Relaxed point defects in SiCGa3N3 (Pmn21)

Each is one defect in a periodic cell, named by the atoms that it adds and removes. Nearby atoms may have rearranged, and its site needn't be the most stable one. Unless it was free, the lattice is the bulk crystal's, which may come from another functional.

N in place of one Ga atom (C12Ga35N37Si12, charge -3, atomic moments summing to 0.5 μB), loosely relaxed in r2SCAN:
96
Lattice="0 0 -10.295 9.4362 0 -5.1475 0 -10.9287 0" pbc="T T T"
C 6.189 -10.58 -13.632
N 7.738 -7.649 -13.51
N 6.277 -4.925 -13.442
N 7.844 -2.111 -13.431
Ga 6.34 -8.704 -12.881
N 8.973 -10.398 -12.751
Ga 4.725 -5.921 -12.826
Ga 7.875 -5.939 -12.839
Ga 6.276 -3.126 -12.81
Si 7.604 -0.451 -12.767
C 1.605 -0.321 -11.102
C 4.693 -0.325 -11.059
N 6.271 -8.759 -10.87
N 3.139 -8.746 -10.899
N 4.708 -5.955 -10.879
N 1.563 -5.928 -10.892
N 7.854 -5.922 -10.882
N 3.146 -3.183 -10.884
N 6.265 -3.2 -10.867
N 9.427 -3.155 -10.874
C 7.688 -0.422 -10.928
Si 9.37 -10.406 -10.803
N 9.428 -8.693 -10.699
Si 3.156 -10.455 -10.386
Si 6.24 -10.464 -10.303
Ga 7.877 -7.783 -10.293
Ga 1.578 -2.158 -10.315
Ga 4.71 -2.176 -10.297
Ga 1.54 -7.787 -10.204
Ga 4.705 -7.788 -10.243
Ga 0.003 -4.986 -10.237
Ga 3.134 -5.01 -10.241
Ga 6.281 -5.016 -10.244
Ga 7.833 -2.217 -10.236
C 0.396 -10.522 -8.643
C 3.31 -10.572 -8.515
C 6.324 -10.571 -8.434
N 1.689 -7.666 -8.354
N 4.756 -7.73 -8.304
N 7.847 -7.708 -8.319
N 6.293 -4.958 -8.297
N 0.002 -4.913 -8.296
N 3.171 -4.941 -8.303
N 1.626 -2.172 -8.328
N 4.752 -2.157 -8.298
N 7.863 -2.183 -8.261
Si 1.796 -0.439 -7.853
Ga 3.117 -8.701 -7.755
Si 4.793 -0.429 -7.778
Si 7.912 -0.427 -7.804
Ga 6.313 -8.708 -7.71
Ga 1.568 -5.943 -7.695
Ga 4.718 -5.923 -7.676
Ga 7.874 -5.916 -7.678
Ga 0.009 -3.08 -7.673
Ga 3.176 -3.14 -7.67
Ga 6.3 -3.144 -7.646
C 1.632 -0.327 -5.989
C 4.733 -0.32 -5.901
C 7.878 -0.294 -5.892
N 9.434 -8.711 -5.827
N 3.164 -8.739 -5.747
N 6.294 -8.742 -5.73
N 1.582 -5.924 -5.74
N 4.729 -5.941 -5.726
N 7.876 -5.922 -5.745
N 3.155 -3.171 -5.727
N 6.299 -3.166 -5.705
Si 3.144 -10.453 -5.239
Si 6.296 -10.452 -5.211
Ga 1.549 -7.788 -5.158
Ga 1.569 -2.146 -5.174
Ga 4.727 -7.779 -5.088
Ga 7.893 -7.774 -5.06
Ga 0.003 -4.998 -5.119
Ga 3.146 -5 -5.103
Ga 6.308 -5.002 -5.083
Ga 4.72 -2.169 -5.143
Ga 7.873 -2.137 -5.133
C 0.003 -10.64 -3.397
C 3.115 -10.582 -3.358
N 1.59 -7.71 -3.182
N 4.691 -7.735 -3.152
N 3.149 -4.959 -3.159
N 0.005 -4.949 -3.169
N 1.577 -2.174 -3.179
N 4.699 -2.153 -3.152
Ga 0.002 -8.752 -2.717
Si 1.543 -0.431 -2.692
Ga 3.123 -8.716 -2.588
Si 4.656 -0.424 -2.649
Ga 1.571 -5.921 -2.533
Ga 0.01 -3.13 -2.52
Ga 3.139 -3.138 -2.531
N 0 -3.155 -0.573
Si 0.057 -10.412 -0.143

N in place of one Si atom (C12Ga36N37Si11, charge +1), loosely relaxed in r2SCAN:
96
Lattice="0 0 -10.295 9.4362 0 -5.1475 0 -10.9287 0" pbc="T T T"
C 6.27 -10.586 -13.627
N 7.858 -7.745 -13.454
N 6.293 -4.969 -13.455
N 7.865 -2.181 -13.466
Si 7.845 -0.458 -13.014
Ga 6.282 -8.725 -12.866
Ga 4.714 -5.907 -12.822
Ga 7.861 -5.92 -12.82
Ga 6.288 -3.144 -12.823
C 4.665 -0.332 -11.054
C 7.871 -0.313 -11.112
C 1.376 -0.246 -10.979
N 6.282 -8.75 -10.875
N 3.148 -8.745 -10.89
N 1.551 -6.01 -10.88
N 7.859 -5.96 -10.877
N 4.707 -5.939 -10.877
N 3.109 -3.165 -10.88
N 6.288 -3.175 -10.876
Si 6.281 -10.471 -10.375
Si 3.108 -10.435 -10.342
Ga 7.871 -7.79 -10.254
Ga 3.119 -5.01 -10.251
Ga 9.435 -5.013 -10.251
Ga 1.524 -2.187 -10.299
Ga 4.702 -2.198 -10.3
Ga 7.865 -2.177 -10.312
Ga 1.573 -7.838 -10.236
Ga 4.714 -7.766 -10.246
Ga 0 -5.032 -10.242
Ga 6.289 -5.003 -10.246
C 0.001 -10.589 -8.696
C 3.167 -10.585 -8.478
C 6.315 -10.602 -8.471
N 7.881 -7.757 -8.298
N 1.579 -7.744 -8.307
N 4.721 -7.733 -8.304
N -0.001 -4.974 -8.301
N 3.142 -4.968 -8.308
N 6.3 -4.967 -8.3
N 9.435 -4.975 -8.31
N 1.571 -2.182 -8.318
N 4.721 -2.173 -8.308
N 7.874 -2.148 -8.293
Si 1.594 -0.458 -7.866
Ga 0.001 -8.735 -7.781
Si 4.741 -0.456 -7.794
Si 7.917 -0.427 -7.794
Ga 3.154 -8.725 -7.716
Ga 6.291 -8.729 -7.738
Ga 1.574 -5.919 -7.673
Ga 4.72 -5.907 -7.674
Ga 7.869 -5.928 -7.677
Ga -0.001 -3.148 -7.669
Ga 3.149 -3.144 -7.675
Ga 6.3 -3.136 -7.679
C 1.567 -0.314 -5.964
C 4.771 -0.333 -5.908
N 0.001 -8.756 -5.782
C 8.059 -0.249 -5.833
N 3.156 -8.75 -5.727
N 6.291 -8.746 -5.743
N 1.577 -5.96 -5.729
N 7.885 -6.01 -5.731
N 4.728 -5.939 -5.73
N 0 -3.182 -5.725
N 3.148 -3.175 -5.728
N 6.329 -3.166 -5.733
Si 0 -10.466 -5.262
Si 3.156 -10.472 -5.229
Si 6.33 -10.436 -5.196
Ga 1.57 -2.177 -5.164
Ga 4.735 -2.199 -5.154
Ga 7.913 -2.187 -5.153
Ga 1.566 -7.79 -5.106
Ga 4.723 -7.767 -5.1
Ga 7.865 -7.839 -5.088
Ga 3.145 -5.003 -5.097
Ga 6.316 -5.011 -5.103
C -0.001 -10.586 -3.382
C 3.12 -10.603 -3.323
N 1.555 -7.757 -3.15
N 4.715 -7.732 -3.157
N 3.134 -4.966 -3.152
N 4.715 -2.173 -3.161
N 1.562 -2.148 -3.145
Ga 0 -8.774 -2.574
Ga 3.147 -8.729 -2.591
Si 4.697 -0.457 -2.647
Si 1.519 -0.426 -2.647
Ga 1.565 -5.929 -2.531
Ga 0.001 -3.154 -2.536
Ga 3.137 -3.135 -2.532
N 0.001 -3.218 -0.595
N 0.002 -8.987 -0.531
N 0.003 -10.485 -0.083

N in place of one Si atom (C12Ga36N37Si11, charge -1), loosely relaxed in r2SCAN:
96
Lattice="0 0 -10.295 9.4362 0 -5.1475 0 -10.9287 0" pbc="T T T"
C 6.29 -10.598 -13.612
N 7.847 -7.735 -13.478
N 6.277 -4.972 -13.452
N 7.848 -2.218 -13.454
Si 7.861 -0.494 -12.978
Ga 6.297 -8.73 -12.881
Ga 4.708 -5.922 -12.827
Ga 7.863 -5.925 -12.843
Ga 6.277 -3.153 -12.811
C 7.866 -0.322 -11.083
C 4.656 -0.316 -11.038
N 6.282 -8.758 -10.884
N 3.134 -8.736 -10.884
N 4.73 -5.958 -10.884
N 1.612 -5.892 -10.893
N 7.865 -5.948 -10.9
N 3.171 -3.182 -10.886
N 6.292 -3.171 -10.866
C 1.356 -0.328 -10.93
Si 6.279 -10.47 -10.359
Si 3.044 -10.44 -10.336
Ga 4.71 -7.787 -10.25
Ga 7.875 -7.79 -10.293
Ga 1.541 -7.748 -10.291
Ga -0.001 -5.023 -10.269
Ga 6.297 -5.007 -10.254
Ga 9.435 -5.011 -10.258
Ga 1.572 -2.226 -10.3
Ga 4.712 -2.176 -10.294
Ga 7.869 -2.175 -10.293
Ga 3.168 -4.993 -10.249
N 0.003 -0.135 -10.19
C 0.001 -10.76 -8.717
C 3.147 -10.597 -8.464
C 6.318 -10.602 -8.448
N 7.852 -7.723 -8.361
N 1.59 -7.734 -8.331
N 4.722 -7.745 -8.306
N 0 -4.977 -8.319
N 3.159 -4.972 -8.304
N 6.291 -4.956 -8.315
N 1.589 -2.218 -8.307
N 4.72 -2.163 -8.3
N 7.877 -2.145 -8.287
Ga 0.002 -8.793 -7.91
Si 1.577 -0.495 -7.83
Si 4.734 -0.444 -7.779
Ga 3.14 -8.73 -7.732
Ga 6.311 -8.722 -7.73
Ga 1.572 -5.925 -7.694
Ga 4.728 -5.922 -7.677
Ga 7.862 -5.92 -7.682
Ga 0.001 -3.158 -7.675
Ga 3.161 -3.154 -7.663
Ga 6.297 -3.131 -7.676
Si 7.934 -0.419 -7.735
C 1.57 -0.323 -5.935
C 4.781 -0.315 -5.891
N 0.001 -8.763 -5.82
N 1.57 -5.947 -5.752
C 8.079 -0.333 -5.784
N 3.154 -8.759 -5.736
N 6.305 -8.736 -5.736
N 4.706 -5.958 -5.734
N 7.824 -5.892 -5.746
N 0 -3.179 -5.724
N 3.145 -3.17 -5.718
N 6.267 -3.182 -5.739
Si -0.001 -10.454 -5.239
Si 3.159 -10.47 -5.211
Si 6.393 -10.441 -5.192
Ga 7.866 -2.226 -5.152
Ga 1.561 -7.789 -5.146
Ga 4.727 -7.788 -5.103
Ga 7.896 -7.748 -5.142
Ga 3.138 -5.006 -5.106
Ga 6.268 -4.992 -5.102
Ga 1.566 -2.175 -5.144
Ga 4.725 -2.175 -5.146
C 3.116 -10.604 -3.299
C -0.001 -10.548 -3.349
N 1.586 -7.723 -3.215
N 4.714 -7.746 -3.159
N -0.001 -4.968 -3.171
N 3.144 -4.955 -3.168
N 4.716 -2.163 -3.152
N 1.559 -2.145 -3.138
Ga 3.126 -8.722 -2.583
Si 1.5 -0.418 -2.587
Si 4.703 -0.444 -2.632
Ga 0.001 -8.683 -2.528
Ga 1.573 -5.92 -2.535
Ga 0 -3.15 -2.522
Ga 3.14 -3.13 -2.529
N 0 -8.474 -0.679
N 0.001 -3.203 -0.588

N in place of one Si atom (C12Ga36N37Si11, charge -3), loosely relaxed in r2SCAN:
96
Lattice="0 0 -10.295 9.4362 0 -5.1475 0 -10.9287 0" pbc="T T T"
N 9.087 -0.426 -15.09
C 9.308 -10.772 -13.752
C 6.278 -10.597 -13.599
N 7.847 -7.73 -13.468
N 9.432 -4.965 -13.472
N 6.271 -4.974 -13.441
N 7.783 -2.225 -13.39
Ga 9.426 -8.818 -13.053
Ga 6.297 -8.736 -12.871
Si 7.815 -0.497 -12.888
Ga 4.697 -5.914 -12.822
Ga 7.861 -5.922 -12.838
Ga 6.231 -3.157 -12.781
Ga 9.407 -3.131 -12.836
C 2.003 -0.49 -11.268
C 4.841 -0.3 -11.03
C 7.893 -0.332 -11.019
N 3.193 -8.742 -10.904
N 6.326 -8.747 -10.868
N 4.736 -5.954 -10.879
N 1.605 -5.923 -10.896
N 7.866 -5.942 -10.89
N 9.412 -3.177 -10.89
N 3.118 -3.187 -10.846
N 6.273 -3.18 -10.84
Si 3.211 -10.492 -10.418
Si 6.36 -10.468 -10.323
Ga 1.559 -7.808 -10.306
Ga 4.74 -7.783 -10.257
Ga 7.9 -7.782 -10.268
Ga 0.009 -5.007 -10.28
Ga 3.153 -4.984 -10.257
Ga 9.435 -4.996 -10.259
Ga 4.667 -2.162 -10.31
Ga 7.849 -2.174 -10.263
Ga 1.39 -1.998 -10.32
Ga 6.292 -5.002 -10.236
C 3.163 -10.596 -8.512
C 6.34 -10.587 -8.424
N 1.583 -7.735 -8.344
N 4.738 -7.73 -8.311
N 7.875 -7.73 -8.334
N 3.152 -4.969 -8.306
N 6.296 -4.955 -8.294
N 9.433 -4.964 -8.319
N 1.551 -2.179 -8.322
N 4.72 -2.156 -8.308
N 7.867 -2.138 -8.268
Si 1.544 -0.446 -7.861
Ga 3.145 -8.731 -7.774
Si 4.739 -0.435 -7.794
Ga 6.319 -8.722 -7.706
Ga 1.569 -5.925 -7.705
Ga 4.72 -5.911 -7.671
Ga 7.87 -5.923 -7.666
Ga 3.134 -3.123 -7.717
Ga 6.292 -3.115 -7.654
Si 7.961 -0.401 -7.68
C 1.579 -0.299 -5.964
C 4.738 -0.311 -5.919
N 0.007 -8.76 -5.81
N 3.152 -8.727 -5.784
N 9.433 -8.538 -5.797
N 1.566 -5.94 -5.756
N 3.135 -3.167 -5.766
N 9.393 -3.194 -5.757
N 6.277 -8.732 -5.717
N 4.694 -5.946 -5.727
N 7.826 -5.905 -5.73
N 6.243 -3.189 -5.717
C 7.906 -0.305 -5.744
Si 3.168 -10.445 -5.271
Si 0.025 -10.462 -5.226
Si 6.311 -10.463 -5.182
Ga 1.559 -2.171 -5.204
Ga 1.564 -7.786 -5.147
Ga 4.713 -7.776 -5.101
Ga 7.895 -7.776 -5.134
Ga 3.129 -4.977 -5.106
Ga 6.266 -4.992 -5.093
Ga 4.7 -2.165 -5.146
Ga 7.847 -2.188 -5.091
C 3.184 -10.562 -3.421
C 0.053 -10.581 -3.346
N 1.59 -7.727 -3.212
N 4.719 -7.732 -3.158
N 3.14 -4.938 -3.163
N 1.55 -2.178 -3.247
N 4.687 -2.16 -3.146
Si 1.657 -0.449 -2.673
Ga 3.137 -8.741 -2.598
Si 4.703 -0.433 -2.621
Ga 0.026 -8.746 -2.504
Ga 1.575 -5.921 -2.538
Ga 0.003 -3.125 -2.538
Ga 3.092 -3.085 -2.475

N in place of one Si atom (C12Ga36N37Si11, charge -2, atomic moments summing to 0.6 μB), loosely relaxed in r2SCAN:
96
Lattice="0 0 -10.295 9.4362 0 -5.1475 0 -10.9287 0" pbc="T T T"
N 9.151 -0.368 -15.133
C 9.331 -10.749 -13.765
C 6.28 -10.589 -13.601
N 7.839 -7.725 -13.472
N 9.432 -4.968 -13.473
N 6.272 -4.97 -13.448
N 7.808 -2.214 -13.417
Ga 9.413 -8.797 -13.044
Ga 6.292 -8.726 -12.871
Si 7.815 -0.493 -12.901
Ga 4.701 -5.915 -12.825
Ga 7.86 -5.918 -12.84
Ga 6.25 -3.155 -12.793
Ga 9.42 -3.14 -12.833
C 1.836 -0.417 -11.176
C 4.791 -0.308 -11.038
C 7.886 -0.327 -11.031
N 3.178 -8.738 -10.898
N 6.311 -8.75 -10.873
N 4.732 -5.95 -10.882
N 1.607 -5.919 -10.895
N 7.866 -5.944 -10.895
N 3.14 -3.178 -10.867
N 6.287 -3.176 -10.851
N 9.424 -3.177 -10.885
Si 3.178 -10.472 -10.395
Si 6.335 -10.468 -10.335
Ga 1.55 -7.797 -10.301
Ga 4.731 -7.779 -10.256
Ga 7.891 -7.783 -10.272
Ga 0.007 -5.014 -10.279
Ga 3.155 -4.984 -10.259
Ga 4.694 -2.169 -10.305
Ga 7.861 -2.175 -10.268
Ga 1.485 -2.095 -10.322
Ga 6.295 -5.003 -10.244
C 3.154 -10.594 -8.498
C 6.333 -10.593 -8.429
N 1.576 -7.744 -8.338
N 4.729 -7.734 -8.311
N 7.867 -7.729 -8.34
N 3.15 -4.968 -8.31
N 6.293 -4.955 -8.304
N 1.564 -2.19 -8.322
N 4.719 -2.159 -8.307
N 7.873 -2.144 -8.27
Si 1.552 -0.464 -7.854
Ga 3.142 -8.73 -7.758
Si 4.735 -0.438 -7.789
Ga 6.313 -8.719 -7.716
Ga 1.567 -5.929 -7.704
Ga 4.72 -5.913 -7.677
Ga 7.867 -5.922 -7.674
Ga 3.142 -3.133 -7.698
Ga 6.292 -3.122 -7.664
Si 7.95 -0.414 -7.694
C 1.577 -0.305 -5.955
C 4.751 -0.314 -5.91
N 0.002 -8.762 -5.808
N 3.152 -8.739 -5.766
N 9.426 -8.527 -5.801
N 1.567 -5.946 -5.758
N 3.138 -3.169 -5.751
N 9.417 -3.196 -5.752
N 6.28 -8.725 -5.724
N 4.698 -5.947 -5.734
N 7.826 -5.897 -5.738
N 6.251 -3.184 -5.727
C 7.93 -0.309 -5.741
Si 3.167 -10.456 -5.252
Si 0.018 -10.459 -5.222
Si 6.321 -10.44 -5.182
Ga 1.564 -2.171 -5.185
Ga 1.562 -7.789 -5.145
Ga 4.713 -7.774 -5.103
Ga 7.892 -7.761 -5.137
Ga -0.001 -5.003 -5.113
Ga 3.13 -4.99 -5.111
Ga 6.266 -4.991 -5.1
Ga 4.707 -2.169 -5.147
Ga 7.857 -2.215 -5.117
C 3.17 -10.578 -3.384
C 0.039 -10.578 -3.335
N 1.587 -7.73 -3.211
N 4.715 -7.733 -3.16
N 0 -4.966 -3.174
N 3.14 -4.949 -3.169
N 1.564 -2.168 -3.212
N 4.7 -2.161 -3.149
Si 1.621 -0.44 -2.653
Ga 3.135 -8.734 -2.593
Si 4.714 -0.435 -2.631
Ga 0.016 -8.727 -2.507
Ga 1.573 -5.926 -2.537
Ga 0.009 -3.136 -2.535
Ga 3.115 -3.116 -2.505

C in place of one Ga atom (C13Ga35N36Si12, charge +1), loosely relaxed in r2SCAN:
96
Lattice="0 0 -10.295 9.4362 0 -5.1475 0 -10.9287 0" pbc="T T T"
C 6.295 -10.595 -13.623
N 7.871 -7.744 -13.463
N 6.281 -4.963 -13.452
N 7.855 -2.181 -13.465
Ga 6.292 -8.732 -12.875
Ga 7.871 -5.914 -12.912
Si 7.865 -0.454 -12.937
Ga 4.702 -5.924 -12.826
Ga 6.28 -3.135 -12.813
C 7.863 -0.338 -11.05
N 7.866 -5.941 -10.954
C 1.551 -0.386 -11.046
C 4.709 -0.308 -11.05
N 3.092 -8.728 -10.879
N 6.289 -8.742 -10.875
N 4.645 -5.953 -10.873
N 3.151 -3.181 -10.897
N 6.28 -3.185 -10.871
N 1.26 -5.762 -10.768
Si 3.123 -10.477 -10.358
Si 6.293 -10.471 -10.359
Ga 7.864 -7.762 -10.255
C 0.001 -5.01 -10.256
Ga 6.276 -5.016 -10.261
Ga 1.567 -2.269 -10.29
Ga 4.712 -2.175 -10.301
Ga 7.877 -2.211 -10.319
Ga 4.695 -7.792 -10.245
Ga 1.505 -7.746 -10.242
Ga 3.079 -4.969 -10.235
N 0.002 -4.98 -8.691
C 0 -10.601 -8.476
C 3.141 -10.595 -8.474
C 6.303 -10.598 -8.472
N 1.566 -7.743 -8.316
N 4.717 -7.745 -8.302
N 7.87 -7.705 -8.286
N 3.156 -4.962 -8.304
N 6.318 -4.983 -8.296
N 1.581 -2.181 -8.317
N 4.72 -2.165 -8.307
N 7.893 -2.197 -8.297
Ga 1.568 -5.914 -7.762
Ga 0 -3.166 -7.781
Si 1.572 -0.455 -7.789
Si 7.876 -0.467 -7.792
Si 4.723 -0.441 -7.788
Ga 0 -8.743 -7.718
Ga 3.143 -8.733 -7.726
Ga 6.301 -8.728 -7.731
Ga 4.734 -5.923 -7.678
Ga 3.156 -3.135 -7.664
Ga 6.291 -3.14 -7.694
Ga 7.919 -5.883 -7.648
C 7.886 -0.387 -5.9
C 1.574 -0.338 -5.902
C 4.727 -0.309 -5.903
N 1.575 -5.942 -5.804
N 0.001 -3.214 -5.827
N 6.287 -3.18 -5.751
N 0.001 -8.75 -5.723
N 3.148 -8.743 -5.727
N 6.345 -8.728 -5.733
N 4.795 -5.953 -5.727
N 3.157 -3.186 -5.722
N 8.177 -5.762 -5.621
Si 0 -10.48 -5.214
Si 3.144 -10.471 -5.211
Si 6.314 -10.478 -5.211
Ga 1.56 -2.212 -5.17
Ga 4.724 -2.176 -5.154
Ga 1.573 -7.762 -5.106
Ga 4.741 -7.792 -5.102
Ga 7.931 -7.746 -5.094
Ga 0.002 -5.009 -5.147
Ga 3.164 -5.016 -5.113
Ga 6.36 -4.968 -5.089
Ga 7.871 -2.27 -5.144
C 0 -10.598 -3.331
C 3.133 -10.597 -3.324
N 4.718 -7.745 -3.157
N 0.001 -4.969 -3.224
N 4.716 -2.165 -3.159
N 1.566 -7.705 -3.137
N 3.116 -4.983 -3.148
N 1.544 -2.197 -3.148
Ga 0 -8.738 -2.591
Ga 3.136 -8.728 -2.583
Si 1.562 -0.467 -2.644
Si 4.714 -0.441 -2.641
Ga 1.518 -5.883 -2.499
Ga 0.001 -3.208 -2.495
Ga 3.146 -3.14 -2.545
N 0 -8.773 -0.599
N 0.002 -3.55 -0.474
Si 0 -10.499 -0.065

Ga in place of one N atom (C12Ga37N35Si12, charge +2, atomic moments summing to 1.4 μB), loosely relaxed in r2SCAN:
96
Lattice="0 0 -10.295 9.4362 0 -5.1475 0 -10.9287 0" pbc="T T T"
C 6.28 -10.587 -13.632
N 7.862 -7.755 -13.456
N 7.812 -2.135 -13.547
N 6.304 -4.965 -13.436
Ga 9.426 -3.145 -13.349
Si 7.855 -0.434 -12.971
Ga 6.283 -8.728 -12.884
Ga 4.73 -5.92 -12.818
Ga 7.869 -5.938 -12.837
Ga 6.306 -3.138 -12.834
C 4.71 -0.336 -11.057
C 7.845 -0.27 -11.078
C 1.572 -0.297 -11.05
N 3.153 -8.753 -10.887
N 6.26 -8.747 -10.894
N 1.607 -5.981 -10.88
N 7.843 -6.019 -10.886
N 4.726 -5.942 -10.878
N 3.165 -3.206 -10.879
N 6.325 -3.184 -10.875
Si 3.15 -10.461 -10.362
Si 9.434 -10.46 -10.364
Si 6.25 -10.439 -10.37
Ga 1.612 -2.165 -10.388
Ga 7.839 -7.847 -10.25
Ga 4.688 -2.185 -10.293
Ga 1.576 -7.804 -10.247
Ga 4.706 -7.766 -10.248
Ga 3.154 -5.02 -10.227
Ga 6.301 -5.025 -10.243
Ga 7.608 -1.964 -10.145
C -0.001 -10.596 -8.48
C 3.153 -10.592 -8.483
C 6.286 -10.598 -8.489
N 0.002 -5.042 -8.4
N 1.615 -2.145 -8.389
N 1.574 -7.756 -8.311
N 7.859 -7.762 -8.316
N 4.718 -7.734 -8.31
N 3.137 -4.968 -8.288
N 6.289 -4.978 -8.311
N 4.713 -2.178 -8.307
N 7.839 -2.158 -8.238
Si 4.716 -0.453 -7.794
Si 1.577 -0.44 -7.823
Si 7.862 -0.409 -7.764
Ga 0.001 -8.734 -7.733
Ga 3.153 -8.731 -7.74
Ga 6.278 -8.732 -7.727
Ga 7.821 -5.959 -7.657
Ga 1.572 -5.941 -7.689
Ga 4.712 -5.921 -7.67
Ga 6.258 -3.171 -7.667
Ga 3.132 -3.141 -7.689
Ga 0.007 -3.226 -5.869
C 1.584 -0.286 -5.93
C 4.728 -0.341 -5.91
C 7.863 -0.296 -5.905
N 0.002 -8.759 -5.739
N 3.18 -8.76 -5.75
N 6.285 -8.753 -5.74
N 1.621 -6.042 -5.74
N 7.836 -5.982 -5.736
N 4.721 -5.945 -5.731
N 3.116 -3.189 -5.73
N 6.274 -3.209 -5.742
Si 6.286 -10.462 -5.215
Si 3.189 -10.447 -5.222
Ga 7.821 -2.163 -5.245
Ga 1.605 -7.859 -5.102
Ga 4.731 -7.769 -5.103
Ga 7.86 -7.803 -5.099
Ga 3.146 -5.029 -5.093
Ga 6.29 -5.02 -5.083
Ga 4.754 -2.189 -5.145
Ga 0.023 -5.364 -4.959
Ga 1.853 -1.969 -4.979
C 0 -10.602 -3.338
C 3.149 -10.601 -3.341
N 1.579 -7.764 -3.168
N 4.718 -7.733 -3.164
N 3.151 -4.977 -3.161
N 4.724 -2.177 -3.159
N 0.004 -5.029 -3.075
N 1.603 -2.158 -3.084
Ga 0 -8.731 -2.578
Ga 3.16 -8.734 -2.579
Si 4.721 -0.451 -2.647
Si 1.574 -0.409 -2.614
Ga 1.622 -5.962 -2.506
Ga 0.002 -3.161 -2.544
Ga 3.185 -3.172 -2.51
N 0 -8.751 -0.591
N -0.001 -3.191 -0.569
Si 0 -10.459 -0.063
Ga 0.002 -5.078 -0.05

Ga in place of one N atom (C12Ga37N35Si12, charge +4), loosely relaxed in r2SCAN:
96
Lattice="0 0 -10.295 9.4362 0 -5.1475 0 -10.9287 0" pbc="T T T"
Ga 9.432 -3.283 -13.728
C 6.273 -10.602 -13.63
N 7.855 -7.762 -13.456
N 6.299 -4.978 -13.442
N 7.887 -2.166 -13.42
Si 7.843 -0.399 -12.994
Ga 6.283 -8.735 -12.88
Ga 7.843 -5.952 -12.83
Ga 4.726 -5.946 -12.817
Ga 6.295 -3.169 -12.807
C 7.916 -0.378 -11.066
C 1.575 -0.305 -11.034
C 4.719 -0.349 -11.047
N 3.162 -8.768 -10.892
N 6.31 -8.782 -10.891
N 1.616 -6.004 -10.914
N 4.723 -5.977 -10.879
N 7.859 -5.944 -10.885
N 6.251 -3.209 -10.862
N 3.149 -3.218 -10.848
Si 3.163 -10.462 -10.363
Si 6.259 -10.473 -10.353
Ga 1.646 -2.15 -10.389
Ga 1.593 -7.82 -10.25
Ga 4.724 -7.801 -10.252
Ga 4.67 -2.195 -10.274
Ga 7.862 -7.802 -10.248
Ga 3.155 -5.048 -10.229
Ga 6.266 -5.038 -10.232
Ga 7.542 -2.12 -10.073
C 0.001 -10.585 -8.48
C 3.165 -10.602 -8.482
C 6.297 -10.618 -8.483
N 0.001 -5.109 -8.382
N 1.584 -7.763 -8.308
N 4.721 -7.757 -8.314
N 7.864 -7.756 -8.321
N 3.137 -4.978 -8.292
N 6.276 -4.981 -8.304
N 1.544 -2.169 -8.262
N 4.701 -2.185 -8.289
N 7.849 -2.182 -8.202
Si 4.722 -0.464 -7.781
Si 1.595 -0.397 -7.846
Si 7.865 -0.416 -7.757
Ga 0.001 -8.715 -7.732
Ga 3.157 -8.735 -7.734
Ga 6.288 -8.736 -7.732
Ga 1.594 -5.954 -7.68
Ga 4.711 -5.945 -7.67
Ga 7.824 -5.95 -7.692
Ga 3.142 -3.17 -7.657
Ga 6.234 -3.191 -7.634
Ga 0.016 -2.074 -6.393
C 1.528 -0.375 -5.916
C 4.723 -0.349 -5.899
C 7.864 -0.306 -5.89
N 7.824 -6.003 -5.766
N 0.003 -8.757 -5.738
N 3.133 -8.782 -5.743
N 6.28 -8.767 -5.744
N 4.716 -5.978 -5.731
N 1.578 -5.945 -5.735
N 3.19 -3.21 -5.711
N 6.291 -3.219 -5.709
Si 3.184 -10.472 -5.204
Si 6.278 -10.462 -5.216
Si 0.003 -10.425 -5.168
Ga 7.79 -2.149 -5.24
Ga 1.58 -7.803 -5.1
Ga 4.718 -7.8 -5.103
Ga 7.848 -7.819 -5.102
Ga 3.172 -5.039 -5.081
Ga 6.284 -5.046 -5.083
Ga 4.772 -2.195 -5.125
Ga 0 -5.164 -5.043
Ga 1.914 -2.111 -4.916
C 0.002 -10.6 -3.312
C 3.143 -10.62 -3.333
N 1.576 -7.757 -3.174
N 4.719 -7.757 -3.165
N 3.161 -4.98 -3.154
N 0.001 -4.962 -3.14
N 4.734 -2.187 -3.141
N 1.589 -2.181 -3.05
Ga 0.002 -8.716 -2.57
Ga 3.152 -8.736 -2.585
Si 4.718 -0.466 -2.634
Si 1.575 -0.416 -2.607
Ga 1.614 -5.95 -2.546
Ga 0 -3.163 -2.478
Ga 3.202 -3.191 -2.481
N 0.002 -8.752 -0.586
N 0.001 -3.223 -0.443
Si 0.001 -10.452 -0.066
Ga 0.002 -5.209 -0.059
